Relaxed structures: P63/m Nb3Te4(10-10) on I41/amd Sn(110)

4 cells of Nb3Te4(10-10) on 12 of Sn(110), with [1-21-6] along [001]; the film is strained by +2.5% and −2.0% in the plane and −0.3% along its normal. The learned potential PET-MAD placed the film on the substrate, for up to three pairs of terminations. DFT then relaxed up to 6 Å on each side of the interface, with the rest of the substrate held and the rest of the film rigid, and the same atoms of each slab alone.

The strained slab of P63/m Nb3Te4(10-10) alone (48 Nb and 64 Te atoms), relaxed in r2SCAN+rVV10:
112
Lattice="-12.7411 0 0 4.7779 -12.381 0 0 0 30.24" pbc="T T F"
Te -1.072 -11.269 6.722
Nb 3.142 -9.662 6.713
Te 0.919 -8.174 6.722
Nb -7.609 -6.567 6.713
Te -9.831 -5.078 6.722
Nb -5.618 -3.472 6.713
Te -7.841 -1.983 6.722
Nb -3.627 -0.377 6.713
Te 3.465 -12.074 8.033
Te -7.285 -8.979 8.033
Te -5.294 -5.884 8.033
Te -3.304 -2.788 8.033
Nb 1.117 -10.497 8.344
Nb -9.634 -7.402 8.344
Nb -7.643 -4.307 8.344
Nb -5.652 -1.212 8.344
Te -2.926 -12.133 10.022
Te -0.935 -9.038 10.022
Te 1.055 -5.942 10.022
Te -9.695 -2.847 10.022
Te -6.549 -11.746 10.607
Te 2.691 -9.352 10.565
Te -4.558 -8.65 10.607
Te -8.059 -6.256 10.565
Te -2.567 -5.555 10.607
Te -6.069 -3.161 10.565
Te -0.576 -2.46 10.607
Te -4.078 -0.066 10.565
Nb 3.497 -12.165 11.083
Nb -7.253 -9.07 11.083
Nb -5.262 -5.975 11.083
Nb -3.271 -2.879 11.083
Nb -2.431 -10.257 12.031
Nb -0.441 -7.161 12.031
Nb 1.55 -4.066 12.031
Nb -9.2 -0.971 12.031
Nb 0.456 -10.011 12.235
Nb 2.447 -6.915 12.235
Nb -8.303 -3.82 12.235
Nb -6.312 -0.725 12.235
Nb -7.453 -11.187 13.182
Nb -5.462 -8.092 13.182
Nb -3.472 -4.997 13.182
Nb -1.481 -1.901 13.182
Te 2.599 -11.596 13.65
Te -4.668 -10.913 13.687
Te -8.152 -8.501 13.65
Te -2.678 -7.818 13.687
Te -6.161 -5.405 13.65
Te -0.687 -4.723 13.687
Te -4.17 -2.31 13.65
Te -11.437 -1.628 13.687
Te -1.026 -11.215 14.242
Te 0.965 -8.12 14.242
Te -9.785 -5.024 14.242
Te -7.795 -1.929 14.242
Nb -3.123 -9.742 15.834
Nb -1.132 -6.647 15.834
Nb 0.859 -3.551 15.834
Nb -9.891 -0.456 15.834
Te -7.41 -11.294 16.186
Te -5.42 -8.199 16.186
Te -3.429 -5.104 16.186
Te -1.438 -2.009 16.186
Te -2.922 -12.077 17.368
Te -0.931 -8.982 17.368
Te 1.059 -5.887 17.368
Te -9.691 -2.791 17.368
Nb -5.214 -10.531 17.718
Nb -3.223 -7.436 17.718
Nb -1.232 -4.34 17.718
Nb -11.983 -1.245 17.718
Te 3.532 -12.153 19.414
Te -7.218 -9.058 19.414
Te -5.228 -5.963 19.414
Te -3.237 -2.868 19.414
Te -0.062 -11.811 19.701
Te 1.929 -8.716 19.701
Te -8.822 -5.621 19.701
Te -6.831 -2.526 19.701
Te -3.582 -9.419 19.853
Te -1.591 -6.324 19.853
Te 0.399 -3.229 19.853
Te -10.351 -0.133 19.853
Nb -2.772 -12.232 20.296
Nb -0.781 -9.137 20.296
Nb 1.209 -6.042 20.296
Nb -9.541 -2.946 20.296
Nb -8.767 -10.236 21.407
Nb -6.776 -7.141 21.407
Nb -4.785 -4.045 21.407
Nb -2.795 -0.95 21.407
Nb -5.773 -10.137 21.518
Nb -3.782 -7.042 21.518
Nb -1.791 -3.947 21.518
Nb 0.199 -0.852 21.518
Nb -0.861 -11.328 22.256
Nb 1.13 -8.233 22.256
Nb -9.621 -5.138 22.256
Nb -7.63 -2.043 22.256
Te -3.51 -11.786 22.986
Te -1.519 -8.691 22.986
Te 0.471 -5.596 22.986
Te -10.279 -2.501 22.986
Te 1.787 -10.928 23.172
Te -8.963 -7.833 23.172
Te -6.972 -4.737 23.172
Te -4.981 -1.642 23.172
Te -7.295 -11.333 23.477
Te -5.304 -8.238 23.477
Te -3.313 -5.143 23.477
Te -1.322 -2.048 23.477

The interface (48 Nb, 72 Sn and 64 Te atoms), relaxed in r2SCAN+rVV10:
184
Lattice="-12.7411 0 0 4.7779 -12.381 0 0 0 43.2" pbc="T T F"
Sn -6.366 -12.376 6.906
Sn -3.181 -12.376 6.906
Sn 0.005 -12.376 6.906
Sn 3.19 -12.376 6.906
Sn -7.958 -8.249 6.906
Sn -4.773 -8.249 6.906
Sn -1.588 -8.249 6.906
Sn 1.597 -8.249 6.906
Sn -9.551 -4.122 6.906
Sn -6.366 -4.122 6.906
Sn -3.181 -4.122 6.906
Sn 0.005 -4.122 6.906
Sn -7.156 -10.313 8.893
Sn -3.97 -10.313 8.893
Sn -0.785 -10.313 8.893
Sn 2.4 -10.313 8.893
Sn -8.748 -6.186 8.893
Sn -5.563 -6.186 8.893
Sn -2.378 -6.186 8.893
Sn 0.807 -6.186 8.893
Sn -10.341 -2.059 8.893
Sn -7.156 -2.059 8.893
Sn -3.97 -2.059 8.893
Sn -0.785 -2.059 8.893
Sn -7.953 -12.376 11.026
Sn -4.768 -12.376 11.026
Sn -1.582 -12.376 11.026
Sn 1.603 -12.376 11.026
Sn -9.546 -8.249 11.026
Sn -6.36 -8.249 11.026
Sn -3.175 -8.249 11.026
Sn 0.01 -8.249 11.026
Sn -11.138 -4.122 11.026
Sn -7.953 -4.122 11.026
Sn -4.768 -4.122 11.026
Sn -1.582 -4.122 11.026
Sn 2.213 -6.361 13.047
Sn -11.776 -2.015 13.014
Sn -5.443 -1.981 13.024
Sn 0.68 -10.392 13.15
Sn 3.827 -10.435 13.115
Sn -4.114 -6.288 13.117
Sn -7.173 -6.166 13.061
Sn -0.879 -6.244 13.109
Sn -2.181 -1.948 13.067
Sn -2.454 -10.259 13.157
Sn -8.554 -1.746 13.23
Sn -5.583 -10.313 13.268
Sn -9.354 -4.264 14.709
Sn -7.51 -8.432 14.851
Sn -3.138 -4.024 14.945
Sn 0.224 -4.217 14.996
Sn -6.241 -4.057 15.059
Sn 2.065 -8.627 15.232
Sn -1.442 -8.218 15.234
Sn -11.312 -0.095 15.245
Sn -4.645 -0.26 15.324
Sn -1.522 -0.123 15.39
Sn -2.916 -12.018 15.52
Sn -4.356 -7.458 15.873
Sn -5.18 -10.234 16.684
Sn 0.863 -6.446 16.918
Sn -10.507 -2.436 16.86
Sn -1.187 -2.626 17.109
Sn -7.481 -2.172 17.09
Sn -0.555 -10.38 17.214
Sn -8.674 -5.853 17.183
Sn -2.146 -5.763 17.254
Sn -4.242 -2.361 17.527
Sn 2.441 -10.675 17.562
Sn -8.034 -8.745 17.723
Sn -5.671 -5.314 17.687
Te -3.62 -11.285 19.601
Te -1.618 -8.2 19.644
Te 0.403 -5.082 19.722
Te -10.424 -1.969 19.765
Te -0.013 -11.698 20.026
Te 1.984 -8.529 20.031
Te -8.747 -5.479 20.121
Te -6.788 -2.41 20.065
Te -7.331 -10.924 20.206
Te -5.331 -7.842 20.19
Te -3.285 -4.722 20.247
Te -1.365 -1.56 20.158
Nb 2.717 -11.285 20.734
Nb -5.978 -5.168 20.731
Nb -4.031 -2.062 20.699
Nb -8.018 -8.261 20.766
Nb -3.148 -9.425 21.59
Nb -1.125 -6.312 21.64
Nb -9.894 -0.04 21.633
Nb 0.818 -3.179 21.68
Nb -2.203 -12.34 21.763
Nb -0.178 -9.259 21.771
Nb 1.808 -6.163 21.826
Nb -8.969 -3.075 21.805
Nb -8.178 -10.369 22.816
Nb -6.179 -7.282 22.809
Nb -4.204 -4.19 22.823
Nb -2.211 -1.081 22.801
Te 1.861 -10.793 23.308
Te -5.367 -10.082 23.286
Te -8.881 -7.703 23.333
Te -3.37 -7.011 23.274
Te -6.9 -4.612 23.3
Te -1.396 -3.904 23.297
Te -4.911 -1.511 23.271
Te -12.143 -0.793 23.291
Te -1.743 -10.436 23.763
Te 0.261 -7.367 23.801
Te -10.499 -4.246 23.815
Te -8.509 -1.137 23.778
Nb -5.774 -12.049 25.424
Nb -3.783 -8.953 25.424
Nb -1.793 -5.858 25.424
Nb 0.198 -2.763 25.424
Te -8.071 -10.506 25.776
Te -6.08 -7.411 25.776
Te -4.09 -4.315 25.776
Te -2.099 -1.22 25.776
Te -3.583 -11.289 26.958
Te -1.592 -8.194 26.958
Te 0.399 -5.098 26.958
Te -10.352 -2.003 26.958
Nb -5.875 -9.742 27.308
Nb -3.884 -6.647 27.308
Nb -1.893 -3.552 27.308
Nb 0.097 -0.457 27.308
Te 2.777 -11.365 28.898
Te -7.973 -8.27 28.898
Te -5.982 -5.175 28.898
Te -3.991 -2.079 28.898
Te -6.328 -11.665 29.457
Te -0.848 -10.987 29.492
Te -4.337 -8.57 29.457
Te 1.143 -7.891 29.492
Te -2.346 -5.475 29.457
Te -9.607 -4.796 29.492
Te -0.355 -2.38 29.457
Te -7.617 -1.701 29.492
Nb -3.54 -11.399 29.961
Nb -1.55 -8.304 29.961
Nb 0.441 -5.208 29.961
Nb -10.309 -2.113 29.961
Nb 3.278 -9.468 30.909
Nb -7.472 -6.373 30.909
Nb -5.481 -3.278 30.909
Nb -3.49 -0.182 30.909
Nb 4.175 -12.318 31.112
Nb -6.575 -9.222 31.112
Nb -4.584 -6.127 31.112
Nb -2.593 -3.032 31.112
Nb -1.754 -10.422 32.063
Nb 0.236 -7.326 32.063
Nb -10.514 -4.231 32.063
Nb -8.523 -1.136 32.063
Te -4.441 -10.849 32.546
Te -2.45 -7.754 32.546
Te -0.459 -4.659 32.546
Te -11.21 -1.564 32.546
Te 1.04 -10.128 32.56
Te -9.711 -7.033 32.56
Te -7.72 -3.938 32.56
Te -5.729 -0.842 32.56
Te -8.059 -10.451 33.114
Te -6.069 -7.356 33.114
Te -4.078 -4.261 33.114
Te -2.087 -1.165 33.114
Nb 0.592 -12.051 34.736
Nb 2.583 -8.955 34.736
Nb -8.167 -5.86 34.736
Nb -6.176 -2.765 34.736
Te -1.786 -10.471 35.128
Te 0.205 -7.375 35.128
Te -10.546 -4.28 35.128
Te -8.555 -1.185 35.128
Te 2.817 -11.304 36.357
Nb 0.593 -9.825 36.377
Te -7.934 -8.209 36.357
Nb 2.584 -6.73 36.377
Te -5.943 -5.114 36.357
Nb -8.167 -3.635 36.377
Te -3.952 -2.018 36.357
Nb -6.176 -0.539 36.377

The strained slab of P63/m Nb3Te4(10-10) alone (48 Nb and 64 Te atoms), relaxed in r2SCAN+rVV10:
112
Lattice="-12.7411 0 0 4.7779 -12.381 0 0 0 30.24" pbc="T T F"
Te -3.995 -11.549 6.707
Te -2.004 -8.453 6.71
Te -0.013 -5.358 6.707
Te -10.763 -2.263 6.71
Te -0.368 -11.923 7.085
Te 1.622 -8.827 7.087
Te -9.127 -5.732 7.085
Te -7.137 -2.636 7.087
Te -7.802 -11.079 7.281
Te -5.812 -7.984 7.282
Te -3.821 -4.888 7.281
Te -1.83 -1.793 7.282
Nb 2.279 -11.522 7.98
Nb -8.472 -8.428 7.98
Nb -6.481 -5.331 7.98
Nb -4.49 -2.237 7.98
Nb -3.567 -9.609 8.68
Nb -1.576 -6.508 8.68
Nb 0.414 -3.418 8.68
Nb -10.335 -0.318 8.68
Nb -0.566 -9.519 8.82
Nb 1.428 -6.415 8.82
Nb -9.325 -3.328 8.82
Nb -7.332 -0.224 8.82
Nb -8.575 -10.6 9.959
Nb -6.583 -7.505 9.959
Nb -4.593 -4.409 9.959
Nb -2.602 -1.315 9.959
Te -5.756 -10.331 10.369
Te -3.765 -7.236 10.368
Te -1.774 -4.141 10.369
Te 0.217 -1.046 10.368
Te 1.452 -11.018 10.534
Te -9.299 -7.922 10.534
Te -7.308 -4.828 10.534
Te -5.317 -1.731 10.534
Te -2.149 -10.661 10.813
Te -0.158 -7.566 10.809
Te -10.908 -4.47 10.813
Te -8.917 -1.375 10.809
Nb -6.117 -12.318 12.524
Nb -4.127 -9.222 12.524
Nb -2.136 -6.127 12.524
Nb -0.145 -3.032 12.524
Te -8.414 -10.775 12.876
Te -6.424 -7.679 12.876
Te -4.433 -4.584 12.876
Te -2.442 -1.489 12.876
Te -3.926 -11.558 14.058
Te -1.935 -8.462 14.058
Te 0.055 -5.367 14.058
Te -10.695 -2.272 14.058
Nb -6.218 -10.011 14.408
Nb -4.227 -6.916 14.408
Nb -2.237 -3.821 14.408
Nb -0.246 -0.726 14.408
Te 2.434 -11.634 15.998
Te -8.316 -8.539 15.998
Te -6.326 -5.443 15.998
Te -4.335 -2.348 15.998
Te -6.671 -11.934 16.557
Te -1.191 -11.255 16.592
Te -4.68 -8.839 16.557
Te 0.8 -8.16 16.592
Te -2.689 -5.744 16.557
Te -9.951 -5.065 16.592
Te -0.699 -2.648 16.557
Te -7.96 -1.97 16.592
Nb -3.884 -11.668 17.061
Nb -1.893 -8.573 17.061
Nb 0.098 -5.477 17.061
Nb -10.652 -2.382 17.061
Nb 2.935 -9.737 18.009
Nb -7.815 -6.642 18.009
Nb -5.824 -3.547 18.009
Nb -3.834 -0.451 18.009
Nb -6.918 -9.491 18.212
Nb -4.928 -6.396 18.212
Nb -2.937 -3.301 18.212
Nb -0.946 -0.205 18.212
Nb -2.098 -10.691 19.163
Nb -0.107 -7.595 19.163
Nb -10.857 -4.5 19.163
Nb -8.866 -1.405 19.163
Te -4.784 -11.118 19.646
Te -2.793 -8.023 19.646
Te -0.803 -4.928 19.646
Te -11.553 -1.833 19.646
Te 0.696 -10.397 19.661
Te 2.687 -7.302 19.661
Te -8.063 -4.207 19.661
Te -6.072 -1.111 19.661
Te -8.403 -10.72 20.214
Te -6.412 -7.625 20.214
Te -4.421 -4.53 20.214
Te -2.43 -1.434 20.214
Nb 0.249 -12.32 21.837
Nb 2.24 -9.224 21.837
Nb -8.511 -6.129 21.837
Nb -6.52 -3.034 21.837
Te -2.129 -10.739 22.228
Te -0.138 -7.644 22.228
Te -10.889 -4.549 22.228
Te -8.898 -1.454 22.228
Te 2.473 -11.573 23.457
Nb 0.249 -10.094 23.477
Te -8.277 -8.478 23.457
Nb 2.24 -6.999 23.477
Te -6.286 -5.382 23.457
Nb -8.51 -3.903 23.477
Te -4.295 -2.287 23.457
Nb -6.519 -0.808 23.477
